Relaxed structures from a DFT study of Cu on Zn's site next to a vacancy of O in ZnO (P63mc)

They can include metastable forms and reference structures, such as a clean host or a free molecule. Learned potentials proposed many of the starting structures, and made any amorphous part.

A periodic cell (CuO149Zn149, charge +2, net moment 1 μB), relaxed in r2SCAN:
299
Lattice="16.1778 0 0 -8.0889 14.0103 0 0 0 15.6339" pbc="T T T"
Zn 12.915 1.807 0.044
Zn 3.257 1.855 0.028
Zn 4.918 4.667 -0.001
Zn 11.26 4.664 0.016
Cu -2.051 4.92 0.037
Zn -3.263 7.531 0.016
Zn 0.039 7.526 0.044
Zn 3.283 7.535 0.001
Zn 1.62 10.294 0
Zn -6.437 13.021 -0.001
Zn 6.44 13.003 0.001
Zn 3.219 13.064 0
Zn -0.008 1.434 0.151
Zn 1.989 4.893 0.151
O -1.648 4.687 1.882
O -0.01 1.874 1.995
O 3.223 1.875 1.992
O 6.463 1.872 1.972
O 9.704 1.869 1.973
O 12.944 1.864 2.003
O 1.607 4.675 1.995
O 4.829 4.666 1.97
O 8.08 4.67 1.972
O 11.32 4.668 1.982
O -3.236 7.476 1.982
O 0.004 7.472 2.003
O 3.226 7.463 1.971
O 6.467 7.469 1.968
O 9.707 7.472 1.968
O -4.858 10.281 1.972
O -1.62 10.275 1.973
O 1.619 10.272 1.975
O 4.854 10.273 1.971
O 8.089 10.279 1.968
O -6.48 13.099 1.97
O -3.243 13.081 1.972
O -0.002 13.077 1.972
O 3.238 13.075 1.975
O 6.474 13.089 1.971
Zn 4.859 0.93 2.611
Zn 8.083 0.934 2.603
Zn 11.304 0.925 2.618
Zn 6.466 3.737 2.608
Zn 9.691 3.732 2.613
Zn 12.92 3.729 2.625
Zn -0.038 3.758 2.583
Zn 4.857 6.54 2.609
Zn 8.088 6.54 2.603
Zn 11.316 6.543 2.612
Zn -1.623 6.56 2.625
Zn 3.238 9.345 2.609
Zn 6.474 9.338 2.602
Zn 9.704 9.339 2.603
Zn -3.24 9.355 2.613
Zn -0.003 9.361 2.618
Zn -4.856 12.145 2.608
Zn -1.621 12.147 2.603
Zn 1.614 12.144 2.605
Zn 4.85 12.138 2.609
Zn 8.089 12.137 2.609
Zn 1.638 0.929 2.665
Zn 14.529 0.917 2.67
Zn 3.249 3.721 2.665
Zn 1.617 6.573 2.67
O 1.605 0.946 4.618
O 4.846 0.938 4.583
O 8.084 0.936 4.577
O 11.323 0.936 4.588
O 14.563 0.941 4.621
O -0.018 3.746 4.552
O 3.219 3.741 4.618
O 6.462 3.739 4.58
O 9.706 3.737 4.584
O 12.951 3.743 4.586
O -1.62 6.526 4.586
O 1.613 6.532 4.621
O 4.849 6.538 4.58
O 8.088 6.538 4.577
O 11.325 6.538 4.582
O -3.237 9.34 4.584
O -0.003 9.34 4.588
O 3.234 9.336 4.58
O 6.47 9.34 4.575
O 9.706 9.34 4.577
O -4.861 12.148 4.58
O -1.623 12.144 4.577
O 1.617 12.142 4.579
O 4.855 12.145 4.58
O 8.087 12.145 4.58
Zn -0.006 1.89 5.248
Zn 3.242 1.864 5.237
Zn 6.47 1.869 5.21
Zn 9.698 1.868 5.213
Zn 12.928 1.872 5.227
Zn 1.595 4.664 5.248
Zn 4.856 4.677 5.224
Zn 8.084 4.672 5.21
Zn 11.317 4.674 5.215
Zn -3.243 7.476 5.215
Zn -0.011 7.482 5.227
Zn 3.244 7.477 5.226
Zn 6.473 7.474 5.207
Zn 9.703 7.474 5.211
Zn -4.858 10.276 5.21
Zn -1.622 10.281 5.214
Zn 1.618 10.277 5.211
Zn 4.854 10.273 5.207
Zn 8.088 10.272 5.207
Zn -6.476 13.07 5.224
Zn -3.238 13.076 5.21
Zn -0.003 13.078 5.205
Zn 3.233 13.074 5.211
Zn 6.471 13.066 5.226
Zn -1.621 4.671 5.255
O -0.004 1.887 7.229
O 3.236 1.868 7.207
O 6.469 1.87 7.185
O 9.704 1.87 7.188
O 12.937 1.871 7.2
O -1.612 4.667 7.231
O 1.6 4.663 7.229
O 4.852 4.673 7.197
O 8.088 4.671 7.186
O 11.324 4.672 7.191
O -3.238 7.471 7.191
O -0.006 7.474 7.2
O 3.238 7.472 7.198
O 6.472 7.472 7.183
O 9.709 7.471 7.187
O -4.855 10.274 7.186
O -1.621 10.275 7.188
O 1.618 10.274 7.186
O 4.855 10.273 7.183
O 8.089 10.273 7.183
O -6.475 13.075 7.197
O -3.238 13.077 7.185
O -0.002 13.077 7.18
O 3.236 13.076 7.186
O 6.472 13.074 7.198
Zn 1.622 0.926 7.816
Zn 4.862 0.929 7.817
Zn 8.086 0.932 7.809
Zn 11.314 0.929 7.815
Zn 14.547 0.926 7.813
Zn 3.244 3.735 7.816
Zn 6.475 3.735 7.813
Zn 9.702 3.736 7.814
Zn 12.926 3.734 7.824
Zn 4.86 6.543 7.82
Zn 8.089 6.539 7.811
Zn 11.32 6.54 7.821
Zn -1.624 6.553 7.824
Zn 1.618 6.553 7.813
Zn -3.238 9.343 7.814
Zn 3.237 9.347 7.813
Zn 6.472 9.339 7.809
Zn 9.706 9.339 7.811
Zn -0.001 9.351 7.815
Zn -4.851 12.139 7.813
Zn -1.618 12.145 7.809
Zn 1.614 12.144 7.807
Zn 4.848 12.137 7.813
Zn 8.088 12.133 7.82
Zn -0.006 3.739 7.89
O 1.629 0.923 9.801
O 4.858 0.931 9.794
O 8.088 0.932 9.786
O 11.319 0.931 9.793
O 14.544 0.921 9.8
O 3.251 3.731 9.802
O 6.476 3.733 9.792
O 9.707 3.734 9.794
O 12.926 3.729 9.809
O 4.857 6.538 9.799
O 8.092 6.538 9.79
O 11.33 6.535 9.804
O -1.62 6.555 9.809
O 1.62 6.558 9.8
O -3.234 9.341 9.794
O 0 9.346 9.793
O 3.236 9.346 9.791
O 6.474 9.338 9.788
O 9.708 9.337 9.79
O -4.848 12.139 9.792
O -1.617 12.143 9.786
O 1.615 12.144 9.784
O 4.848 12.139 9.791
O 8.09 12.139 9.799
O -0.005 3.739 9.915
Zn -0.003 1.799 10.379
Zn 3.25 1.859 10.415
Zn 6.477 1.864 10.414
Zn 9.7 1.864 10.413
Zn 12.925 1.856 10.42
Zn -1.681 4.706 10.393
Zn 1.676 4.706 10.379
Zn 4.875 4.674 10.418
Zn 8.09 4.672 10.411
Zn 11.305 4.672 10.431
Zn -3.248 7.488 10.431
Zn 0.002 7.493 10.42
Zn 3.252 7.489 10.416
Zn 6.479 7.474 10.416
Zn 9.705 7.472 10.416
Zn -4.855 10.272 10.411
Zn -1.618 10.281 10.413
Zn 1.619 10.282 10.411
Zn 4.858 10.271 10.41
Zn 8.091 10.266 10.416
Zn -6.464 13.055 10.418
Zn -3.23 13.073 10.414
Zn -0.001 13.076 10.41
Zn 3.229 13.071 10.411
Zn 6.465 13.053 10.416
O -0.003 1.845 12.415
O 3.234 1.868 12.402
O 6.471 1.866 12.394
O 9.707 1.865 12.394
O 12.942 1.862 12.408
O -1.644 4.685 12.437
O 1.636 4.684 12.415
O 4.859 4.672 12.402
O 8.093 4.672 12.391
O 11.331 4.664 12.419
O -3.227 7.469 12.418
O 0.005 7.475 12.408
O 3.247 7.476 12.4
O 6.478 7.47 12.397
O 9.715 7.467 12.399
O -4.853 10.269 12.391
O -1.615 10.275 12.394
O 1.62 10.275 12.391
O 4.862 10.269 12.39
O 8.094 10.268 12.397
O -6.47 13.07 12.402
O -3.234 13.077 12.394
O 0 13.076 12.389
O 3.235 13.073 12.391
O 6.473 13.064 12.4
Zn -0.002 3.737 12.529
Zn 1.64 0.915 13.009
Zn 4.863 0.928 13.02
Zn 8.088 0.929 13.017
Zn 11.309 0.921 13.022
Zn 14.538 0.906 13.01
Zn 3.263 3.726 13.009
Zn 6.484 3.731 13.009
Zn 9.696 3.728 13.016
Zn 12.918 3.708 13.033
Zn 4.866 6.542 13.019
Zn 8.095 6.537 13.019
Zn 11.323 6.538 13.028
Zn -1.606 6.573 13.033
Zn 1.631 6.57 13.01
Zn 6.476 9.337 13.019
Zn 9.711 9.335 13.019
Zn -3.234 9.353 13.016
Zn 0.004 9.359 13.022
Zn 3.24 9.353 13.008
Zn -4.843 12.133 13.009
Zn -1.614 12.145 13.017
Zn 1.614 12.144 13.015
Zn 4.844 12.132 13.008
Zn 8.091 12.128 13.019
O 1.633 0.932 15
O 4.848 0.937 15.001
O 8.086 0.929 14.995
O 11.316 0.92 15.002
O 14.54 0.909 14.999
O 3.244 3.723 15
O 6.484 3.722 14.991
O 9.693 3.721 14.996
O 12.912 3.667 15.041
O 4.85 6.53 15.006
O 8.096 6.533 14.999
O 11.347 6.525 15.012
O -1.574 6.598 15.04
O 1.629 6.568 14.999
O 6.474 9.338 15
O 9.714 9.336 14.999
O -3.229 9.359 14.996
O 0.008 9.354 15.002
O 3.234 9.362 14.99
O -4.835 12.138 14.991
O -1.616 12.147 14.995
O 1.61 12.146 14.993
O 4.834 12.132 14.99
O 8.094 12.149 15.006
Zn 6.477 1.856 15.63
Zn 9.696 1.854 15.632
Zn 8.089 4.669 15.632
Zn 6.484 7.472 15.627
Zn 9.71 7.47 15.627
Zn -4.853 10.275 15.632
Zn -1.611 10.29 15.632
Zn 4.86 10.27 15.63
Zn 8.095 10.263 15.627
Zn -3.223 13.076 15.63
Zn -0.002 13.077 15.63

A periodic cell (CuO149Zn149, charge +1), relaxed in r2SCAN:
299
Lattice="16.1778 0 0 -8.0889 14.0103 0 0 0 15.6339" pbc="T T T"
Zn 12.916 1.814 0.043
Zn 3.252 1.858 0.028
Zn 4.908 4.667 0
Zn 11.295 4.662 0.006
Zn -3.244 7.502 0.006
Zn 0.034 7.522 0.043
Zn 3.279 7.531 0.003
Zn 1.621 10.294 0.002
Zn 4.86 10.27 -0.001
Zn -6.441 13.03 0
Zn 6.442 13.009 0.003
Zn 3.22 13.063 0.002
Zn -0.018 1.469 0.148
Zn 1.954 4.885 0.148
O -1.636 4.68 1.911
O -0.002 1.87 2
O 3.227 1.873 1.993
O 6.464 1.871 1.973
O 9.703 1.867 1.971
O 12.942 1.856 2.005
O 1.615 4.671 2
O 4.832 4.665 1.972
O 8.079 4.669 1.973
O 11.317 4.666 1.978
O -3.236 7.48 1.978
O 0.01 7.478 2.005
O 3.228 7.463 1.974
O 6.467 7.469 1.971
O 9.706 7.472 1.968
O -4.858 10.282 1.973
O -1.619 10.278 1.971
O 1.621 10.274 1.977
O 4.855 10.273 1.974
O 8.089 10.278 1.971
O -6.477 13.097 1.972
O -3.242 13.081 1.973
O -0.002 13.077 1.973
O 3.237 13.073 1.977
O 6.475 13.087 1.974
Zn 4.86 0.93 2.613
Zn 8.085 0.934 2.602
Zn 11.308 0.929 2.615
Zn 6.468 3.736 2.608
Zn 9.699 3.733 2.605
Zn 12.951 3.745 2.593
Zn -0.056 3.768 2.581
Zn -1.622 6.525 2.593
Zn 4.857 6.538 2.609
Zn 8.091 6.538 2.602
Zn 11.325 6.538 2.599
Zn -3.237 9.348 2.605
Zn 3.237 9.343 2.61
Zn 6.475 9.338 2.603
Zn 9.707 9.338 2.602
Zn -0.004 9.357 2.615
Zn -4.855 12.144 2.608
Zn -1.621 12.145 2.602
Zn 1.614 12.144 2.606
Zn 4.851 12.139 2.61
Zn 8.091 12.139 2.609
Zn 1.637 0.931 2.664
Zn 14.533 0.923 2.665
Zn 3.248 3.72 2.664
Zn 1.614 6.567 2.665
O 1.611 0.94 4.619
O 4.847 0.937 4.586
O 8.083 0.935 4.577
O 11.32 0.932 4.588
O 14.565 0.935 4.62
O -0.004 3.738 4.565
O 3.227 3.738 4.619
O 6.463 3.738 4.581
O 9.701 3.735 4.58
O 12.946 3.738 4.578
O -1.618 6.534 4.578
O 1.619 6.532 4.62
O 4.852 6.537 4.582
O 8.087 6.538 4.577
O 11.322 6.539 4.575
O -3.238 9.345 4.58
O -0.001 9.345 4.588
O 3.236 9.337 4.582
O 6.471 9.34 4.578
O 9.705 9.341 4.577
O -4.86 12.148 4.581
O -1.622 12.146 4.577
O 1.616 12.143 4.58
O 4.856 12.143 4.582
O 8.088 12.144 4.582
Zn -0.004 1.888 5.243
Zn 3.242 1.864 5.238
Zn 6.471 1.87 5.211
Zn 9.699 1.869 5.209
Zn 12.929 1.875 5.213
Zn -1.62 4.671 5.22
Zn 1.599 4.663 5.243
Zn 4.857 4.677 5.226
Zn 8.086 4.672 5.207
Zn 11.321 4.672 5.197
Zn -3.239 7.474 5.197
Zn -0.012 7.479 5.213
Zn 3.244 7.477 5.225
Zn 6.473 7.473 5.208
Zn 9.706 7.472 5.205
Zn -4.856 10.275 5.207
Zn -1.622 10.28 5.209
Zn 1.619 10.277 5.211
Zn 4.855 10.273 5.209
Zn 8.089 10.271 5.208
Zn -6.475 13.069 5.226
Zn -3.237 13.075 5.211
Zn -0.003 13.078 5.205
Zn 3.234 13.074 5.211
Zn 6.471 13.066 5.225
O -0.002 1.88 7.226
O 3.237 1.867 7.21
O 6.469 1.87 7.187
O 9.702 1.869 7.185
O 12.937 1.866 7.19
O -1.613 4.667 7.207
O 1.606 4.665 7.226
O 4.853 4.673 7.199
O 8.085 4.672 7.184
O 11.319 4.673 7.177
O -3.241 7.475 7.177
O -0.001 7.478 7.19
O 3.24 7.474 7.198
O 6.471 7.472 7.185
O 9.705 7.473 7.182
O -4.857 10.276 7.184
O -1.621 10.277 7.185
O 1.619 10.275 7.186
O 4.855 10.273 7.185
O 8.089 10.274 7.185
O -6.474 13.074 7.199
O -3.238 13.077 7.187
O -0.003 13.078 7.182
O 3.235 13.074 7.186
O 6.472 13.071 7.198
Zn 1.621 0.927 7.819
Zn 4.861 0.929 7.82
Zn 8.087 0.933 7.811
Zn 11.315 0.931 7.809
Zn 14.547 0.927 7.808
Zn 3.243 3.736 7.819
Zn 6.475 3.735 7.816
Zn 9.703 3.737 7.807
Zn 12.927 3.735 7.798
Zn 4.86 6.542 7.822
Zn 8.09 6.539 7.81
Zn 11.321 6.54 7.806
Zn -1.625 6.551 7.798
Zn 1.617 6.552 7.808
Zn -3.238 9.342 7.807
Zn 3.236 9.347 7.814
Zn 6.472 9.339 7.812
Zn 9.706 9.339 7.81
Zn -0.002 9.35 7.809
Zn -4.851 12.139 7.816
Zn -1.618 12.144 7.811
Zn 1.614 12.144 7.809
Zn 4.848 12.138 7.814
Zn 8.088 12.134 7.822
Zn -0.009 3.741 7.867
O 1.626 0.925 9.805
O 4.857 0.932 9.797
O 8.087 0.933 9.788
O 11.316 0.93 9.787
O 14.547 0.922 9.795
O 3.248 3.733 9.805
O 6.474 3.734 9.795
O 9.702 3.733 9.786
O 12.922 3.729 9.782
O 4.856 6.539 9.8
O 8.09 6.538 9.789
O 11.326 6.537 9.788
O -1.622 6.559 9.782
O 1.621 6.555 9.795
O -3.236 9.345 9.786
O -0.001 9.349 9.787
O 3.235 9.346 9.792
O 6.473 9.339 9.79
O 9.707 9.338 9.789
O -4.85 12.141 9.795
O -1.618 12.144 9.788
O 1.614 12.144 9.786
O 4.848 12.139 9.792
O 8.089 12.139 9.8
O -0.006 3.739 9.887
Zn -0.006 1.813 10.379
Zn 3.247 1.861 10.419
Zn 6.476 1.866 10.417
Zn 9.702 1.867 10.414
Zn 12.925 1.862 10.407
Zn -1.682 4.707 10.368
Zn 1.662 4.702 10.379
Zn 4.871 4.674 10.421
Zn 8.091 4.672 10.412
Zn 11.307 4.673 10.416
Zn -3.247 7.485 10.416
Zn -0.003 7.49 10.407
Zn 3.248 7.487 10.417
Zn 6.479 7.474 10.419
Zn 9.707 7.471 10.414
Zn -4.854 10.271 10.412
Zn -1.62 10.279 10.414
Zn 1.616 10.281 10.412
Zn 4.857 10.272 10.413
Zn 8.091 10.267 10.419
Zn -6.466 13.058 10.421
Zn -3.231 13.073 10.417
Zn -0.001 13.077 10.413
Zn 3.229 13.074 10.412
Zn 6.464 13.058 10.417
O -0.006 1.855 12.414
O 3.233 1.869 12.404
O 6.47 1.867 12.397
O 9.707 1.867 12.393
O 12.94 1.86 12.387
O -1.657 4.692 12.389
O 1.626 4.681 12.414
O 4.854 4.672 12.405
O 8.09 4.671 12.392
O 11.323 4.669 12.396
O -3.235 7.474 12.396
O 0.006 7.478 12.387
O 3.244 7.475 12.399
O 6.476 7.47 12.399
O 9.712 7.469 12.394
O -4.854 10.272 12.392
O -1.617 10.274 12.393
O 1.619 10.276 12.391
O 4.86 10.27 12.392
O 8.093 10.27 12.399
O -6.472 13.074 12.405
O -3.235 13.078 12.397
O -0.002 13.077 12.392
O 3.234 13.074 12.391
O 6.472 13.067 12.399
Zn -0.024 3.749 12.565
Zn 1.632 0.922 13.012
Zn 4.861 0.929 13.023
Zn 8.09 0.931 13.019
Zn 11.315 0.927 13.023
Zn 14.533 0.915 13.009
Zn 3.253 3.729 13.012
Zn 6.482 3.733 13.013
Zn 9.702 3.733 13.019
Zn 12.915 3.714 13.027
Zn 4.863 6.543 13.022
Zn 8.096 6.537 13.02
Zn 11.326 6.537 13.023
Zn -1.613 6.573 13.027
Zn 1.621 6.571 13.009
Zn -3.235 9.345 13.019
Zn 6.475 9.338 13.021
Zn 9.711 9.335 13.02
Zn 0.001 9.352 13.023
Zn 3.237 9.352 13.011
Zn -4.845 12.134 13.013
Zn -1.615 12.142 13.02
Zn 1.614 12.144 13.017
Zn 4.843 12.135 13.011
Zn 8.089 12.131 13.022
O 1.625 0.939 15.002
O 4.845 0.938 15.004
O 8.086 0.932 14.997
O 11.313 0.911 15
O 14.541 0.903 14.995
O 12.873 3.63 14.998
O 3.234 3.727 15.002
O 6.48 3.725 14.994
O 9.695 3.728 14.997
O 4.851 6.531 15.007
O 8.092 6.535 15
O 11.336 6.531 15.003
O 1.635 6.57 14.995
O -1.561 6.651 14.998
O 6.474 9.338 15.002
O 9.711 9.339 15
O -3.234 9.354 14.997
O 0.014 9.361 15
O 3.237 9.361 14.992
O -4.839 12.14 14.994
O -1.617 12.146 14.997
O 1.61 12.147 14.994
O 4.835 12.13 14.992
O 8.094 12.148 15.007
Cu -2.046 4.917 15.543
Zn 6.477 1.858 15.631
Zn 9.703 1.861 15.628
Zn 8.093 4.669 15.632
Zn 6.483 7.471 15.629
Zn 9.712 7.469 15.627
Zn -4.851 10.271 15.632
Zn -1.614 10.28 15.628
Zn 8.095 10.264 15.629
Zn -3.225 13.076 15.631
Zn -0.002 13.077 15.63

A periodic cell (CuO149Zn149, charge -1), relaxed in r2SCAN:
299
Lattice="16.1778 0 0 -8.0889 14.0103 0 0 0 15.6339" pbc="T T T"
Zn 3.225 1.865 -0.001
Zn 6.466 1.866 0.002
Zn 9.711 1.866 0.002
Zn 12.951 1.865 -0.001
Zn -1.592 4.646 0.04
Zn 1.591 4.646 0.04
Zn 4.842 4.665 0.002
Zn 8.088 4.668 0.004
Zn 11.335 4.665 0.002
Zn -3.228 7.461 0.009
Zn -0.001 7.46 0.012
Zn 3.227 7.461 0.009
Zn 6.468 7.472 0.001
Zn 9.708 7.472 0.001
Zn -4.852 10.276 0.004
Zn -1.618 10.269 0.005
Zn 1.616 10.269 0.005
Zn 4.851 10.276 0.004
Zn -3.24 13.077 0.001
Zn -0.001 13.074 0.004
Zn 3.239 13.077 0.001
O -0.001 1.894 1.952
O 3.232 1.865 1.97
O 6.468 1.866 1.98
O 9.708 1.866 1.98
O 12.944 1.865 1.97
O -1.563 4.625 2.014
O 1.562 4.625 2.014
O 4.839 4.664 1.98
O 8.088 4.667 1.983
O 11.337 4.664 1.98
O -3.218 7.454 1.989
O -0.001 7.459 1.99
O 3.217 7.454 1.989
O 6.467 7.472 1.979
O 9.709 7.472 1.979
O -4.848 10.275 1.984
O -1.617 10.268 1.984
O 1.616 10.268 1.984
O 4.847 10.275 1.984
O 8.088 10.279 1.974
O -6.473 13.089 1.97
O -3.237 13.074 1.979
O -0.001 13.073 1.983
O 3.236 13.074 1.979
O 6.472 13.089 1.97
Zn 4.842 0.936 2.61
Zn 8.088 0.935 2.609
Zn 11.335 0.936 2.61
Zn 1.593 0.955 2.632
Zn 14.583 0.955 2.632
Zn 3.214 3.728 2.615
Zn 6.463 3.736 2.61
Zn 9.714 3.736 2.61
Zn 12.962 3.728 2.615
Zn -1.606 6.498 2.625
Zn 1.605 6.498 2.625
Zn 4.849 6.533 2.609
Zn 8.088 6.539 2.609
Zn 11.328 6.533 2.609
Zn -3.235 9.327 2.613
Zn -0.001 9.326 2.612
Zn 3.233 9.327 2.614
Zn 6.471 9.344 2.608
Zn 9.705 9.344 2.608
Zn -1.622 12.139 2.609
Zn 1.621 12.139 2.609
Zn -4.866 12.151 2.613
Zn 4.864 12.151 2.613
Zn 8.088 12.154 2.604
Zn -0.001 3.672 2.863
O 4.844 0.943 4.586
O 8.088 0.936 4.588
O 11.333 0.943 4.586
O 1.573 1.005 4.58
O 14.604 1.005 4.58
O 6.46 3.743 4.588
O 9.717 3.743 4.588
O 3.197 3.756 4.589
O 12.98 3.756 4.589
O -1.596 6.442 4.603
O 1.595 6.442 4.603
O 4.851 6.539 4.584
O 8.088 6.542 4.586
O 11.326 6.539 4.584
O -3.234 9.314 4.592
O -0.001 9.312 4.591
O 3.232 9.314 4.592
O 6.472 9.345 4.584
O 9.705 9.345 4.584
O -1.623 12.136 4.589
O 1.622 12.136 4.589
O -4.877 12.159 4.59
O 4.876 12.159 4.59
O 8.088 12.154 4.576
Cu -0.001 2.39 5.052
Zn 3.195 1.876 5.2
Zn 6.462 1.871 5.211
Zn 9.714 1.871 5.211
Zn 12.982 1.876 5.2
Zn -1.42 4.5 5.152
Zn 1.419 4.5 5.152
Zn 4.818 4.668 5.209
Zn 8.088 4.67 5.209
Zn 11.358 4.668 5.209
Zn -3.201 7.424 5.204
Zn -0.001 7.43 5.209
Zn 3.2 7.424 5.204
Zn 6.465 7.476 5.211
Zn 9.711 7.476 5.211
Zn -4.851 10.284 5.204
Zn -1.618 10.261 5.212
Zn 1.616 10.261 5.212
Zn 4.85 10.284 5.204
Zn 8.088 10.296 5.207
Zn -3.249 13.082 5.206
Zn -0.001 13.074 5.21
Zn 3.248 13.082 5.206
Zn -6.505 13.166 5.191
Zn 6.504 13.166 5.191
O -0.001 1.912 7.121
O -1.614 4.674 7.149
O 1.612 4.674 7.149
O 3.245 1.873 7.183
O 6.473 1.87 7.191
O 9.703 1.87 7.191
O 12.931 1.873 7.183
O 4.855 4.676 7.188
O 8.088 4.673 7.19
O 11.321 4.676 7.188
O -3.235 7.473 7.185
O -0.001 7.477 7.188
O 3.234 7.473 7.185
O 6.471 7.477 7.191
O 9.706 7.477 7.191
O -4.852 10.279 7.185
O -1.617 10.274 7.191
O 1.616 10.274 7.191
O 4.851 10.279 7.186
O 8.088 10.28 7.187
O -6.472 13.087 7.176
O -3.233 13.077 7.187
O -0.001 13.076 7.19
O 3.231 13.077 7.187
O 6.471 13.087 7.176
Zn 1.579 0.971 7.743
Zn 14.597 0.971 7.743
Zn 4.847 0.937 7.81
Zn 8.088 0.934 7.816
Zn 11.329 0.937 7.81
Zn -0.001 3.733 7.797
Zn 3.22 3.744 7.785
Zn 6.467 3.738 7.813
Zn 9.709 3.739 7.813
Zn 12.956 3.744 7.785
Zn -1.617 6.524 7.791
Zn 1.615 6.524 7.791
Zn 4.85 6.541 7.814
Zn 8.088 6.541 7.815
Zn 11.326 6.541 7.814
Zn -3.238 9.339 7.81
Zn -0.001 9.336 7.818
Zn 3.236 9.338 7.81
Zn 6.47 9.348 7.811
Zn 9.706 9.348 7.811
Zn -1.62 12.142 7.815
Zn 1.619 12.142 7.815
Zn -4.864 12.155 7.8
Zn 4.862 12.155 7.8
Zn 8.088 12.158 7.797
O 1.616 0.941 9.751
O 4.855 0.935 9.793
O 8.088 0.934 9.797
O 11.322 0.935 9.793
O 14.56 0.941 9.751
O -0.001 3.748 9.783
O 3.235 3.742 9.774
O 6.471 3.738 9.795
O 9.706 3.738 9.795
O 12.941 3.742 9.774
O -1.619 6.542 9.779
O 1.617 6.542 9.779
O 4.852 6.541 9.796
O 8.088 6.541 9.797
O 11.324 6.541 9.796
O -3.237 9.341 9.793
O -0.001 9.34 9.8
O 3.235 9.341 9.793
O 6.47 9.342 9.793
O 9.706 9.342 9.793
O -4.853 12.143 9.785
O -1.618 12.141 9.796
O 1.616 12.141 9.796
O 4.852 12.143 9.785
O 8.088 12.145 9.782
Zn -0.001 1.87 10.382
Zn 3.225 1.871 10.394
Zn 6.469 1.869 10.42
Zn 9.708 1.869 10.42
Zn 12.952 1.871 10.394
Zn -1.62 4.673 10.406
Zn 1.619 4.673 10.406
Zn 4.847 4.669 10.416
Zn 8.088 4.672 10.422
Zn 11.33 4.669 10.416
Zn -3.231 7.471 10.419
Zn -0.001 7.465 10.417
Zn 3.23 7.471 10.419
Zn 6.469 7.475 10.421
Zn 9.707 7.475 10.421
Zn -4.854 10.279 10.416
Zn -1.619 10.273 10.423
Zn 1.618 10.273 10.423
Zn 4.852 10.279 10.416
Zn 8.088 10.282 10.414
Zn -6.473 13.092 10.392
Zn -3.239 13.078 10.416
Zn -0.001 13.076 10.423
Zn 3.238 13.078 10.416
Zn 6.471 13.092 10.392
O -0.001 1.868 12.366
O 3.234 1.872 12.38
O 6.471 1.868 12.401
O 9.706 1.868 12.401
O 12.942 1.872 12.38
O -1.621 4.672 12.384
O 1.62 4.672 12.384
O 4.849 4.669 12.399
O 8.088 4.67 12.403
O 11.327 4.669 12.399
O -3.231 7.47 12.402
O -0.001 7.466 12.401
O 3.23 7.47 12.402
O 6.469 7.472 12.403
O 9.708 7.472 12.403
O -4.852 10.274 12.399
O -1.618 10.272 12.405
O 1.617 10.272 12.405
O 4.85 10.274 12.399
O 8.088 10.275 12.396
O -6.471 13.079 12.378
O -3.236 13.076 12.398
O -0.001 13.075 12.404
O 3.235 13.076 12.398
O 6.469 13.079 12.378
Zn 1.614 0.938 13.007
Zn 4.846 0.937 13.019
Zn 8.088 0.934 13.03
Zn 11.331 0.937 13.019
Zn 14.563 0.938 13.007
Zn -0.001 3.734 13.001
Zn 3.227 3.735 13.029
Zn 6.467 3.737 13.028
Zn 9.709 3.737 13.028
Zn 12.949 3.735 13.029
Zn -1.616 6.529 13.039
Zn 1.615 6.529 13.039
Zn 4.849 6.537 13.028
Zn 8.088 6.539 13.029
Zn 11.327 6.536 13.028
Zn -3.237 9.337 13.031
Zn -0.001 9.333 13.03
Zn 3.236 9.337 13.031
Zn 6.47 9.343 13.026
Zn 9.706 9.343 13.026
Zn -4.859 12.146 13.021
Zn -1.621 12.142 13.03
Zn 1.619 12.142 13.03
Zn 4.858 12.146 13.021
Zn 8.088 12.151 13.012
O 1.614 0.936 14.983
O 4.85 0.934 15
O 8.088 0.933 15.009
O 11.327 0.934 15
O 14.563 0.936 14.983
O -0.001 3.734 14.97
O 3.221 3.738 15.008
O 6.467 3.737 15.008
O 9.709 3.737 15.008
O 12.955 3.738 15.008
O -1.615 6.518 15.018
O 1.614 6.518 15.018
O 4.85 6.536 15.009
O 8.088 6.538 15.009
O 11.326 6.536 15.009
O -3.236 9.332 15.012
O -0.001 9.33 15.011
O 3.235 9.332 15.012
O 6.469 9.341 15.006
O 9.707 9.341 15.006
O -4.857 12.142 15.001
O -1.619 12.138 15.01
O 1.618 12.139 15.01
O 4.855 12.142 15.001
O 8.088 12.145 14.993
Zn -0.001 1.881 15.631
Zn 8.088 10.281 15.63
Zn -6.475 13.087 15.631
Zn 6.474 13.087 15.631
